Relaxed structures from a DFT study of C substituting for Si at the coherent interface of C54 TiSi2(001) with O-terminated α-quartz SiO2(0001)

They can include metastable forms and reference structures, such as a clean host or a free molecule. Learned potentials proposed many of the starting structures, and made any amorphous part.

A periodic cell (CO36Si52Ti19), relaxed in r2SCAN with the first 18 atoms held:
108
Lattice="7.1153 4.1324 0 -7.1577 4.1324 0 -1.769 0.4366 24.2586" pbc="T T T"
Si -3.811 5.605 0.044
Si -1.422 1.471 0.061
Si 0.935 5.606 0.055
Si -5.928 4.084 0.247
Si -1.172 4.086 0.249
Si 3.59 4.079 0.243
Si -2.284 0.858 21.632
Si -4.676 4.954 21.62
Si 0.068 4.98 21.626
O -5.15 3.595 22.317
O -0.385 3.609 22.315
O -2.787 7.751 22.315
O -2.396 1.996 22.814
O -4.781 6.104 22.794
O -0.05 6.122 22.802
Ti -5.499 3.092 24.097
Ti -0.74 3.095 24.093
Ti -3.137 7.232 24.092
Ti -0.167 0.703 2.202
Si 2.198 2.093 2.249
Ti -2.57 4.835 2.202
Ti 2.19 4.832 2.2
Si -2.562 2.098 2.254
Si -4.945 3.409 2.284
Si -0.188 3.409 2.287
Si 4.57 3.409 2.286
Si -0.205 6.23 2.256
Si -0.14 2.094 4.398
Si 2.151 3.441 4.38
Si -2.616 3.45 4.378
Ti -4.966 4.84 4.398
Ti -0.198 4.838 4.402
Ti 4.554 4.844 4.4
Si -2.558 6.219 4.401
Si 2.211 6.22 4.396
Si -0.257 7.585 4.371
Ti -1.377 2.785 6.517
Si -3.73 4.189 6.529
Si 1.039 4.177 6.527
Si 5.785 4.186 6.52
Si -1.432 5.508 6.526
Si 3.324 5.536 6.539
Ti 0.976 6.937 6.512
Si 0.969 1.39 6.554
Ti 3.374 2.786 6.55
Si 0.963 5.557 8.612
Ti -1.416 6.902 8.642
Si -1.365 1.419 8.663
Ti -3.747 2.803 8.709
Ti 1.008 2.808 8.702
Si -6.163 4.191 8.703
Si -1.386 4.173 8.659
Si 3.409 4.185 8.685
Si -3.845 5.534 8.709
Si 4.62 3.502 10.738
Si -0.1 3.832 10.739
Si 0.04 6.379 10.683
Ti -2.73 4.629 10.772
Ti 2.259 5.054 10.778
Ti -0.236 0.738 10.934
Si -2.41 1.876 10.851
C -3.951 2.848 10.88
Si -5.056 5.967 10.856
Ti -5.383 3.543 12.131
Si 3.229 3.021 12.49
Si -1.218 3.095 12.531
O -7.007 4.556 12.907
O -2.296 4.329 12.999
O 2.481 4.447 12.981
O -5.134 2.729 13.791
O -3.175 6.619 13.842
O -0.654 2.622 13.989
Si 0.035 1.185 14.335
Si -2.422 5.282 14.349
Si 2.431 5.429 14.326
O 3.91 5.476 14.946
O -0.955 5.556 14.928
O -5.656 5.533 14.962
O 1.455 4.79 15.442
O -0.853 0.449 15.467
O -3.293 4.614 15.524
Si 4.825 4.896 16.143
Si 0.002 4.988 16.115
Si -4.749 4.924 16.161
O -5.321 3.548 16.744
O 4.235 3.53 16.744
O -0.505 3.584 16.712
O -2.243 1.818 17.362
O -4.717 5.963 17.392
O -0.005 5.996 17.374
Si -1.367 3.029 17.965
Si -3.804 7.145 17.999
Si 0.922 7.155 18
O -2.339 4.147 18.602
O -7.131 4.165 18.635
O 2.414 4.161 18.622
O -0.383 2.532 19.143
O -2.829 6.629 19.171
O 1.914 6.636 19.158
Si -2.292 5.246 19.797
Si -7.047 5.283 19.807
Si 2.46 5.268 19.809
O -3.153 1.334 20.349
O -5.537 5.44 20.339
O -0.791 5.448 20.337
O -3.167 4.802 21.074
O 1.582 4.84 21.089
O -7.93 4.873 21.09

A periodic cell (CO36Si52Ti19), relaxed in r2SCAN with the first 18 atoms held:
108
Lattice="7.1153 4.1324 0 -7.1577 4.1324 0 -1.769 0.4366 24.2586" pbc="T T T"
Si -3.811 5.605 0.044
Si -1.422 1.471 0.061
Si 0.935 5.606 0.055
Si -5.928 4.084 0.247
Si -1.172 4.086 0.249
Si 3.59 4.079 0.243
Si -2.284 0.858 21.632
Si -4.676 4.954 21.62
Si 0.068 4.98 21.626
O -5.15 3.595 22.317
O -0.385 3.609 22.315
O -2.787 7.751 22.315
O -2.396 1.996 22.814
O -4.781 6.104 22.794
O -0.05 6.122 22.802
Ti -5.499 3.092 24.097
Ti -0.74 3.095 24.093
Ti -3.137 7.232 24.092
Ti -0.178 0.653 2.202
Ti -2.58 4.786 2.204
Ti 2.181 4.784 2.197
Si -2.568 2.047 2.259
Si 2.193 2.046 2.253
Si -4.954 3.359 2.279
Si -0.196 3.363 2.284
Si 4.561 3.357 2.282
Si -0.209 6.175 2.257
Si -0.126 2.026 4.394
Si -2.587 3.381 4.382
Si 2.178 3.379 4.378
Ti -4.933 4.775 4.4
Ti -0.181 4.773 4.413
Ti 4.588 4.769 4.403
Si -2.522 6.162 4.408
Si 2.234 6.151 4.39
Si -0.231 7.511 4.375
Si 0.987 1.293 6.53
Ti -1.352 2.689 6.531
Ti 3.394 2.669 6.549
Si -3.711 4.09 6.523
Si 1.053 4.072 6.524
Si 5.821 4.071 6.534
Si 3.355 5.405 6.524
Ti 0.996 6.821 6.518
Si -1.406 5.423 6.569
Si -1.33 1.276 8.641
Ti -3.685 2.652 8.634
Si -6.082 4.071 8.65
Si 1.024 5.419 8.617
Ti 1.083 2.671 8.701
Si -1.378 4.07 8.705
Si 3.455 4.066 8.685
Si -3.703 5.397 8.722
Ti -1.351 6.812 8.731
Si -2.376 1.95 10.733
Si -4.995 3.2 10.653
Si -0.224 5.664 10.691
Ti 0.014 0.732 10.846
C 0.81 2.749 10.819
Si 4.7 3.603 10.825
Ti 2.079 4.567 10.779
Si -4.751 5.98 10.916
Ti -2.615 4.524 10.987
Si -0.58 3.275 11.876
Si 3.454 3.072 12.649
Ti -4.936 4.209 12.824
O -6.909 4.654 12.876
O 2.472 4.407 12.986
O -2.928 4.502 13.111
O -0.384 2.903 13.518
O -5.234 2.7 13.858
O -2.979 6.877 14.077
Si 0.054 1.475 14.181
Si 2.395 5.409 14.319
Si -2.469 5.364 14.421
O -0.926 5.436 14.841
O -5.577 5.584 14.819
O 3.869 5.547 14.929
O -0.841 0.863 15.372
O 1.475 4.727 15.457
O -3.279 4.772 15.687
Si 0.012 4.975 16.086
Si 4.828 5.035 16.112
Si -4.785 5.068 16.177
O -0.496 3.593 16.726
O 4.364 3.627 16.749
O -5.391 3.711 16.752
O 0.002 6.049 17.295
O -4.788 6.18 17.331
O -2.304 1.915 17.365
Si -1.378 3.077 17.983
Si 3.398 3.128 17.96
Si 0.888 7.21 17.982
O -7.191 4.187 18.637
O -2.334 4.211 18.602
O 2.467 4.283 18.574
O -5.227 2.567 19.14
O -0.405 2.555 19.16
O -2.85 6.671 19.153
Si -7.061 5.3 19.813
Si -2.298 5.302 19.799
Si 2.463 5.34 19.799
O -5.547 5.434 20.335
O -0.799 5.485 20.349
O -3.156 1.383 20.366
O -3.17 4.831 21.068
O -7.932 4.874 21.096
O 1.572 4.857 21.052

A periodic cell (CO36Si52Ti19), relaxed in r2SCAN with the first 18 atoms held:
108
Lattice="7.1153 4.1324 0 -7.1577 4.1324 0 -1.769 0.4366 24.2586" pbc="T T T"
Si -3.811 5.605 0.044
Si -1.422 1.471 0.061
Si 0.935 5.606 0.055
Si -5.928 4.084 0.247
Si -1.172 4.086 0.249
Si 3.59 4.079 0.243
Si -2.284 0.858 21.632
Si -4.676 4.954 21.62
Si 0.068 4.98 21.626
O -5.15 3.595 22.317
O -0.385 3.609 22.315
O -2.787 7.751 22.315
O -2.396 1.996 22.814
O -4.781 6.104 22.794
O -0.05 6.122 22.802
Ti -5.499 3.092 24.097
Ti -0.74 3.095 24.093
Ti -3.137 7.232 24.092
Ti -0.17 0.672 2.202
Si 2.199 2.057 2.249
Ti -2.566 4.8 2.203
Ti 2.19 4.802 2.191
Si -0.198 6.199 2.25
Si -2.558 2.065 2.26
Si -4.939 3.382 2.279
Si -0.186 3.374 2.281
Si 4.57 3.372 2.279
Si -0.115 2.051 4.404
Si -2.561 3.399 4.39
Si 2.195 3.399 4.354
Ti -4.919 4.794 4.401
Ti -0.166 4.799 4.395
Ti 4.6 4.789 4.4
Si -2.499 6.174 4.392
Si 2.241 6.181 4.375
Si -0.225 7.537 4.374
Si 1 1.304 6.528
Ti 3.413 2.715 6.503
Si -3.676 4.129 6.525
Si 1.07 4.1 6.482
Si 5.831 4.115 6.547
Si -1.375 5.468 6.548
Si 3.374 5.478 6.503
Ti 1.025 6.863 6.504
Ti -1.337 2.714 6.57
Ti 1.059 2.716 8.641
Si 3.467 4.136 8.581
Si 1.065 5.428 8.557
Ti -3.645 2.718 8.668
Si -6.029 4.089 8.695
Si -1.278 4.121 8.719
Si -3.74 5.481 8.671
Ti -1.323 6.853 8.71
Si -1.32 1.32 8.767
Si 2.309 2.03 10.74
Si 0.181 6.011 10.708
Si -4.87 3.373 10.761
Si -0.035 3.5 10.788
Si 4.345 3.522 10.756
Ti -2.463 4.928 10.845
Si -2.546 1.876 10.874
Ti -7.256 4.589 10.969
Ti 2.251 4.757 11.026
C -1.318 6.817 11.124
Si -1.391 2.964 12.555
Ti -4.868 4.722 12.895
O 2.221 4.813 12.859
O -2.319 4.276 13.026
O -6.858 4.709 12.98
O -3.679 6.162 13.595
O -4.87 3.098 13.844
O -0.769 2.603 14.028
Si 2.368 5.667 14.224
Si -2.566 5.298 14.349
Si -0.049 1.215 14.441
O 3.83 5.445 14.884
O -1.123 5.73 14.902
O -5.744 5.514 15.105
O 1.322 5.106 15.335
O -0.96 0.403 15.474
O -3.291 4.644 15.656
Si 4.709 4.918 16.117
Si -0.112 5.148 16.052
Si -4.761 4.914 16.272
O -0.535 3.696 16.638
O -5.322 3.527 16.823
O 4.121 3.57 16.754
O -2.265 1.883 17.292
O -0.12 6.075 17.377
O -4.762 5.958 17.494
Si -1.369 3.086 17.895
Si 3.316 3.029 18.044
Si 0.862 7.161 18.043
O -2.342 4.176 18.586
O -7.163 4.2 18.652
O 2.375 4.172 18.666
O -0.377 2.567 19.068
O 1.832 6.628 19.213
O -2.821 6.66 19.186
Si -7.054 5.34 19.794
Si -2.291 5.261 19.789
Si 2.439 5.279 19.843
O -0.787 5.447 20.336
O -3.166 1.347 20.359
O -5.548 5.468 20.351
O -3.172 4.804 21.061
O 1.591 4.832 21.135
O -7.934 4.929 21.081

A periodic cell (CO36Si52Ti19), relaxed in r2SCAN with the first 18 atoms held:
108
Lattice="7.1153 4.1324 0 -7.1577 4.1324 0 -1.769 0.4366 24.2586" pbc="T T T"
Si -3.811 5.605 0.044
Si -1.422 1.471 0.061
Si 0.935 5.606 0.055
Si -5.928 4.084 0.247
Si -1.172 4.086 0.249
Si 3.59 4.079 0.243
Si -2.284 0.858 21.632
Si -4.676 4.954 21.62
Si 0.068 4.98 21.626
O -5.15 3.595 22.317
O -0.385 3.609 22.315
O -2.787 7.751 22.315
O -2.396 1.996 22.814
O -4.781 6.104 22.794
O -0.05 6.122 22.802
Ti -5.499 3.092 24.097
Ti -0.74 3.095 24.093
Ti -3.137 7.232 24.092
Ti -0.185 0.658 2.197
Si 2.182 2.053 2.246
Ti -2.587 4.793 2.2
Ti 2.173 4.789 2.192
Si -2.577 2.055 2.252
Si -4.959 3.362 2.278
Si -0.202 3.366 2.281
Si 4.555 3.361 2.279
Si -0.218 6.184 2.256
Si -0.156 2.041 4.394
Si -2.619 3.39 4.368
Si 2.137 3.393 4.373
Ti -4.972 4.79 4.389
Ti -0.21 4.781 4.402
Ti 4.55 4.783 4.391
Si -2.558 6.162 4.401
Si 2.2 6.162 4.387
Si -0.259 7.523 4.369
Si 0.944 1.318 6.533
Ti -1.412 2.683 6.524
Ti 3.36 2.701 6.537
Si -3.741 4.129 6.488
Si 1.008 4.083 6.527
Si 5.766 4.091 6.526
Si -1.434 5.445 6.545
Si 3.317 5.398 6.518
Ti 0.959 6.852 6.515
Ti -3.795 2.718 8.547
Si 0.928 5.444 8.619
Si -1.349 1.256 8.662
Ti 1.04 2.695 8.717
Si -6.164 4.114 8.683
Si -1.375 4.071 8.662
Si 3.386 4.09 8.692
Si -3.783 5.444 8.713
Ti -1.428 6.826 8.68
Si -2.713 1.961 10.536
Si -5.033 3.248 10.654
Si -0.184 6.016 10.724
Si -0.245 3.402 10.771
Ti -2.61 4.543 10.84
Ti 2.075 4.751 10.794
Si -4.655 6.22 10.867
Ti -0.122 0.651 11.018
C -2.196 0.988 12.007
Si 3.845 3.673 12.424
Si -1.634 2.71 12.563
Ti -4.912 4.294 12.788
O -6.829 4.632 13.006
O -2.587 4.234 13.07
O 2.459 4.443 13.059
O -2.783 6.784 13.61
O -4.994 2.795 13.902
O -0.755 2.659 13.976
Si -2.323 5.383 14.273
Si 0.035 1.307 14.389
Si 2.478 5.453 14.371
O -0.828 5.49 14.816
O -5.591 5.647 14.919
O 3.97 5.441 14.982
O 1.536 4.82 15.52
O -3.238 4.92 15.519
O -0.764 0.54 15.56
Si 0.055 5.027 16.105
Si 4.882 4.938 16.206
Si -4.704 5.076 16.178
O -5.234 3.676 16.745
O -0.474 3.651 16.745
O 4.328 3.564 16.816
O 0.019 6.119 17.291
O -2.232 1.895 17.389
O -4.744 6.1 17.409
Si -1.35 3.102 17.994
Si 3.376 3.098 18.041
Si 0.957 7.25 17.961
O -2.335 4.23 18.587
O -7.112 4.253 18.588
O 2.434 4.265 18.606
O -5.209 2.576 19.147
O -0.384 2.597 19.181
O -2.858 6.684 19.237
Si -7.044 5.326 19.807
Si -2.297 5.29 19.819
Si 2.459 5.346 19.814
O -5.536 5.459 20.342
O -0.792 5.472 20.343
O -3.155 1.383 20.363
O -3.168 4.796 21.075
O -7.938 4.868 21.063
O 1.578 4.871 21.071

A periodic cell (O36Si53Ti19), relaxed in r2SCAN with the first 18 atoms held:
108
Lattice="7.1153 4.1324 0 -7.1577 4.1324 0 -1.769 0.4366 24.2586" pbc="T T T"
Si -3.811 5.605 0.044
Si -1.422 1.471 0.061
Si 0.935 5.606 0.055
Si -5.928 4.084 0.247
Si -1.172 4.086 0.249
Si 3.59 4.079 0.243
Si -2.284 0.858 21.632
Si -4.676 4.954 21.62
Si 0.068 4.98 21.626
O -5.15 3.595 22.317
O -0.385 3.609 22.315
O -2.787 7.751 22.315
O -2.396 1.996 22.814
O -4.781 6.104 22.794
O -0.05 6.122 22.802
Ti -5.499 3.092 24.097
Ti -0.74 3.095 24.093
Ti -3.137 7.232 24.092
Ti -0.164 0.689 2.19
Si -2.56 2.09 2.236
Si 2.199 2.086 2.23
Ti -2.565 4.825 2.192
Ti 2.195 4.822 2.182
Si -0.198 6.215 2.244
Si -4.934 3.393 2.267
Si -0.176 3.399 2.274
Si 4.58 3.39 2.269
Si -2.58 3.43 4.349
Si -0.124 2.075 4.374
Si 2.177 3.433 4.351
Ti -4.936 4.831 4.363
Ti -0.175 4.82 4.386
Ti 4.59 4.819 4.364
Si -2.52 6.199 4.382
Si 2.237 6.201 4.362
Si -0.223 7.563 4.355
Si -3.693 4.205 6.448
Si 1 1.381 6.506
Ti -1.36 2.744 6.499
Ti 3.409 2.764 6.503
Si 1.057 4.138 6.502
Si 5.817 4.161 6.508
Si 3.372 5.449 6.479
Si -1.378 5.513 6.533
Ti 1.016 6.905 6.483
Ti -3.717 2.796 8.47
Si -1.304 4.133 8.644
Si -6.098 4.167 8.61
Si 1.022 5.503 8.589
Si -1.329 1.331 8.666
Ti 1.071 2.759 8.688
Si 3.479 4.167 8.653
Si -3.688 5.542 8.676
Ti -1.356 6.902 8.667
Si -2.731 2.158 10.534
Si -4.935 3.343 10.574
Si -0.091 6.062 10.689
Si -0.187 3.471 10.783
Ti -2.533 4.678 10.797
Ti 2.21 4.835 10.751
Si -4.76 6.175 10.813
Ti -7.074 4.827 10.926
Si 4.932 4.729 12.007
Si -1.565 2.816 12.616
Si 3.29 3.28 12.617
Ti -4.847 4.297 12.749
O -6.717 4.751 13.003
O -2.558 4.232 13.108
O 2.151 4.362 13.191
O -5.048 2.795 13.864
O -3.3 6.522 13.88
O -0.656 2.757 14.026
Si 0.053 1.348 14.417
Si -2.473 5.252 14.435
Si 2.345 5.467 14.418
O -0.997 5.563 14.943
O 3.849 5.407 14.993
O -5.648 5.641 15.108
O -0.865 0.522 15.462
O 1.415 4.94 15.622
O -3.317 4.626 15.652
Si 4.811 4.899 16.175
Si -0.073 5.047 16.191
Si -4.771 4.956 16.293
O 4.272 3.514 16.792
O -5.39 3.577 16.803
O -0.548 3.622 16.756
O -2.265 1.833 17.387
O -0.141 6.066 17.439
O -4.708 5.976 17.526
Si -1.406 3.05 18.005
Si -3.779 7.179 18.062
Si 0.849 7.18 18.055
O -2.382 4.175 18.623
O 2.43 4.211 18.629
O -7.176 4.219 18.666
O -0.411 2.575 19.181
O -2.811 6.677 19.243
O 1.856 6.654 19.195
Si -7.054 5.328 19.839
Si -2.293 5.268 19.824
Si 2.455 5.3 19.831
O -0.781 5.446 20.332
O -5.535 5.46 20.343
O -3.151 1.363 20.354
O -3.162 4.804 21.093
O 1.588 4.838 21.103
O -7.922 4.89 21.117

A periodic cell (CO36Si52Ti19), relaxed in r2SCAN with the first 18 atoms held:
108
Lattice="7.1153 4.1324 0 -7.1577 4.1324 0 -1.769 0.4366 24.2586" pbc="T T T"
Si -3.811 5.605 0.044
Si -1.422 1.471 0.061
Si 0.935 5.606 0.055
Si -5.928 4.084 0.247
Si -1.172 4.086 0.249
Si 3.59 4.079 0.243
Si -2.284 0.858 21.632
Si -4.676 4.954 21.62
Si 0.068 4.98 21.626
O -5.15 3.595 22.317
O -0.385 3.609 22.315
O -2.787 7.751 22.315
O -2.396 1.996 22.814
O -4.781 6.104 22.794
O -0.05 6.122 22.802
Ti -5.499 3.092 24.097
Ti -0.74 3.095 24.093
Ti -3.137 7.232 24.092
Ti -0.184 0.657 2.197
Si 2.186 2.049 2.248
Ti -2.587 4.791 2.196
Ti 2.174 4.788 2.193
Si -0.219 6.183 2.247
Si -2.575 2.056 2.252
Si -4.96 3.362 2.279
Si -0.199 3.36 2.275
Si 4.557 3.365 2.279
Si -0.146 2.035 4.388
Si -2.62 3.399 4.368
Si 2.146 3.384 4.37
Ti -4.967 4.78 4.396
Ti -0.204 4.782 4.383
Ti 4.555 4.789 4.394
Si -2.559 6.168 4.391
Si 2.207 6.16 4.392
Si -0.251 7.52 4.364
Si 0.967 1.314 6.543
Ti -1.398 2.694 6.5
Ti 3.361 2.715 6.543
Si -3.754 4.104 6.526
Si 1.022 4.09 6.511
Si 5.778 4.089 6.498
Si -1.435 5.421 6.506
Si 3.314 5.436 6.538
Ti 0.96 6.826 6.517
Si -1.319 1.285 8.639
Si -1.344 4.11 8.606
Si 0.866 5.407 8.648
Ti -1.448 6.847 8.613
Ti -3.655 2.677 8.667
Ti 0.979 2.695 8.692
Si -6.089 4.067 8.655
Si 3.345 4.126 8.728
Si -3.795 5.447 8.652
Si -4.965 3.223 10.689
Si -0.257 6.224 10.712
Si -2.107 2.089 10.752
Si 4.627 3.589 10.756
Ti -2.591 4.762 10.761
Si -4.979 6.045 10.802
Ti 1.783 4.614 10.933
Ti -7.19 4.654 10.933
C -0.273 4.663 11.576
Si 3.314 3.059 12.541
Si -1.182 3.475 12.515
Ti -4.917 4.393 12.769
O -6.917 4.665 12.934
O 2.511 4.494 12.999
O -2.558 4.384 13.151
O -5.027 2.841 13.848
O -0.594 2.781 13.877
O -3.047 6.817 13.947
Si 0.02 1.346 14.319
Si 2.469 5.511 14.319
Si -2.403 5.427 14.452
O -5.607 5.581 14.901
O -0.899 5.588 14.945
O 3.947 5.525 14.952
O 1.505 4.854 15.447
O -0.814 0.629 15.491
O -3.27 4.797 15.651
Si 0.062 5.03 16.134
Si -4.764 5.043 16.208
Si 4.841 4.978 16.166
O -0.458 3.624 16.724
O 4.301 3.594 16.78
O -5.323 3.664 16.781
O -2.249 1.901 17.382
O 0.04 6.044 17.386
O -4.79 6.126 17.391
Si -1.346 3.095 17.978
Si 3.361 3.107 18.011
Si 0.928 7.226 18.025
O -7.157 4.221 18.635
O -2.319 4.228 18.582
O 2.434 4.28 18.597
O -5.2 2.592 19.195
O -0.384 2.587 19.17
O -2.865 6.676 19.195
Si -7.052 5.327 19.82
Si -2.296 5.295 19.805
Si 2.463 5.342 19.821
O -5.539 5.458 20.342
O -0.796 5.483 20.348
O -3.148 1.372 20.36
O -3.171 4.806 21.063
O -7.93 4.885 21.092
O 1.578 4.857 21.073

A periodic cell (CO36Si52Ti19), relaxed in r2SCAN with the first 18 atoms held:
108
Lattice="7.1153 4.1324 0 -7.1577 4.1324 0 -1.769 0.4366 24.2586" pbc="T T T"
Si -3.811 5.605 0.044
Si -1.422 1.471 0.061
Si 0.935 5.606 0.055
Si -5.928 4.084 0.247
Si -1.172 4.086 0.249
Si 3.59 4.079 0.243
Si -2.284 0.858 21.632
Si -4.676 4.954 21.62
Si 0.068 4.98 21.626
O -5.15 3.595 22.317
O -0.385 3.609 22.315
O -2.787 7.751 22.315
O -2.396 1.996 22.814
O -4.781 6.104 22.794
O -0.05 6.122 22.802
Ti -5.499 3.092 24.097
Ti -0.74 3.095 24.093
Ti -3.137 7.232 24.092
Ti -0.158 0.692 2.205
Si 2.209 2.078 2.247
Ti -2.558 4.822 2.202
Ti 2.199 4.823 2.195
Si -2.55 2.09 2.257
Si -4.934 3.401 2.281
Si -0.178 3.397 2.284
Si 4.581 3.396 2.281
Si -0.19 6.22 2.254
Si -0.105 2.078 4.403
Si -2.561 3.427 4.386
Si 2.197 3.429 4.367
Ti -4.908 4.821 4.4
Ti -0.149 4.818 4.404
Ti 4.607 4.818 4.397
Si -2.492 6.197 4.392
Si 2.259 6.205 4.384
Si -0.205 7.565 4.38
Si 1.029 1.394 6.533
Ti 3.433 2.761 6.51
Si 1.097 4.131 6.533
Si -3.674 4.179 6.541
Si 5.848 4.175 6.536
Si -1.36 5.496 6.536
Si 3.379 5.499 6.51
Ti 1.039 6.892 6.514
Ti -1.332 2.758 6.551
Si -6.049 4.175 8.622
Si 3.467 4.151 8.633
Si 1.04 5.492 8.619
Si -1.297 1.366 8.721
Ti -3.62 2.732 8.654
Si -1.31 4.16 8.715
Si -3.706 5.526 8.662
Ti -1.305 6.907 8.669
Ti 1.084 2.752 8.775
Si -4.902 3.48 10.6
Si 4.474 3.413 10.695
Si 0.026 6.179 10.705
Ti 0.073 0.821 10.848
Ti 2.172 4.696 10.811
Si -2.55 1.778 10.891
Si -0.228 3.721 10.893
Ti -2.611 4.859 10.862
C 1.335 2.693 11.015
Si 2.92 2.707 12.393
Si -1.667 3.017 12.596
Ti -5.114 4.295 12.846
O 2.35 4.31 12.941
O -7.042 4.631 12.925
O -2.631 4.328 13.137
O -5.063 2.677 13.777
O -3.12 6.782 13.773
O -0.829 2.654 13.969
Si 2.405 5.323 14.244
Si -0.105 1.255 14.345
Si -2.48 5.451 14.385
O 3.876 5.379 14.904
O -5.702 5.485 14.868
O -0.967 5.569 14.891
O 1.421 4.746 15.4
O -0.879 0.497 15.528
O -3.335 4.813 15.601
Si -0.019 4.981 16.081
Si 4.756 4.886 16.152
Si -4.821 4.998 16.185
O -5.35 3.603 16.745
O -0.556 3.585 16.682
O 4.213 3.512 16.774
O -2.325 1.842 17.341
O 0.006 5.99 17.341
O -4.876 6.066 17.381
Si -1.404 3.025 17.947
Si 3.295 3.027 18.016
Si 0.905 7.158 17.992
O -7.164 4.146 18.638
O -2.354 4.149 18.6
O 2.394 4.201 18.63
O -0.405 2.512 19.105
O 1.911 6.663 19.148
O -2.896 6.6 19.171
Si -2.304 5.24 19.8
Si -7.055 5.278 19.799
Si 2.458 5.303 19.817
O -3.151 1.347 20.349
O -5.543 5.434 20.331
O -0.8 5.448 20.333
O -3.168 4.789 21.079
O -7.932 4.878 21.086
O 1.582 4.862 21.09

A periodic cell (CO36Si52Ti19), relaxed in r2SCAN with the first 18 atoms held:
108
Lattice="7.1153 4.1324 0 -7.1577 4.1324 0 -1.769 0.4366 24.2586" pbc="T T T"
Si -3.811 5.605 0.044
Si -1.422 1.471 0.061
Si 0.935 5.606 0.055
Si -5.928 4.084 0.247
Si -1.172 4.086 0.249
Si 3.59 4.079 0.243
Si -2.284 0.858 21.632
Si -4.676 4.954 21.62
Si 0.068 4.98 21.626
O -5.15 3.595 22.317
O -0.385 3.609 22.315
O -2.787 7.751 22.315
O -2.396 1.996 22.814
O -4.781 6.104 22.794
O -0.05 6.122 22.802
Ti -5.499 3.092 24.097
Ti -0.74 3.095 24.093
Ti -3.137 7.232 24.092
Ti -0.164 0.678 2.193
Si -2.559 2.073 2.244
Si 2.204 2.073 2.24
Ti -2.567 4.811 2.193
Ti 2.195 4.807 2.189
Si -0.2 6.207 2.239
Si -4.938 3.382 2.27
Si -0.176 3.384 2.271
Si 4.579 3.383 2.274
Si -0.105 2.061 4.373
Si -2.568 3.417 4.367
Si 2.196 3.408 4.361
Ti -4.919 4.801 4.379
Ti -0.161 4.81 4.376
Ti 4.605 4.804 4.382
Si -2.518 6.192 4.385
Si 2.259 6.178 4.369
Si -0.217 7.549 4.358
Si 1.01 1.316 6.497
Ti -1.335 2.726 6.502
Ti 3.411 2.733 6.538
Si -3.689 4.148 6.505
Si 5.83 4.115 6.529
Si 1.063 4.158 6.494
Si -1.367 5.499 6.503
Si 3.387 5.465 6.513
Ti 1.035 6.87 6.479
Si -1.331 1.313 8.642
Ti -3.605 2.731 8.617
Ti 1.115 2.716 8.569
Si -1.268 4.168 8.585
Si 1.033 5.517 8.603
Si -6.077 4.068 8.651
Si 3.423 4.167 8.711
Si -3.702 5.488 8.668
Ti -1.339 6.868 8.694
Si -0.216 3.133 10.503
Si -4.891 3.315 10.622
Si 2.187 1.932 10.799
Si 4.626 3.579 10.775
Ti -7.222 4.718 10.849
Ti -2.47 4.828 10.775
Si -2.436 2.027 10.911
Ti 1.773 4.769 10.932
C -0.283 4.468 11.721
Si 3.24 3.097 12.548
Si -1.376 3.408 12.682
Ti -5.014 4.347 12.759
O -6.997 4.632 12.907
O 2.453 4.525 13.014
O -2.668 4.431 13.235
O -5.082 2.846 13.89
O -0.819 2.653 14.017
O -3.143 6.857 13.97
Si -0.089 1.245 14.333
Si 2.404 5.509 14.354
Si -2.499 5.484 14.516
O -5.716 5.535 14.912
O 3.868 5.511 15.014
O -0.985 5.608 14.991
O -0.9 0.471 15.489
O 1.419 4.839 15.452
O -3.354 4.849 15.716
Si 4.78 4.91 16.188
Si -4.867 5.032 16.231
Si -0.014 5.018 16.156
O -0.524 3.603 16.729
O 4.203 3.535 16.787
O -5.387 3.632 16.788
O -2.247 1.824 17.409
O -0.007 6.007 17.429
O -4.915 6.107 17.425
Si -1.376 3.047 17.992
Si 3.283 3.057 18.033
Si 0.89 7.192 18.047
O -2.353 4.167 18.612
O 2.396 4.252 18.63
O -7.184 4.188 18.668
O -5.207 2.575 19.198
O -0.386 2.567 19.172
O -2.908 6.621 19.186
Si -7.054 5.312 19.831
Si -2.307 5.261 19.809
Si 2.459 5.332 19.833
O -5.535 5.448 20.337
O -0.801 5.466 20.341
O -3.144 1.361 20.353
O -3.165 4.796 21.087
O -7.923 4.889 21.113
O 1.585 4.865 21.097
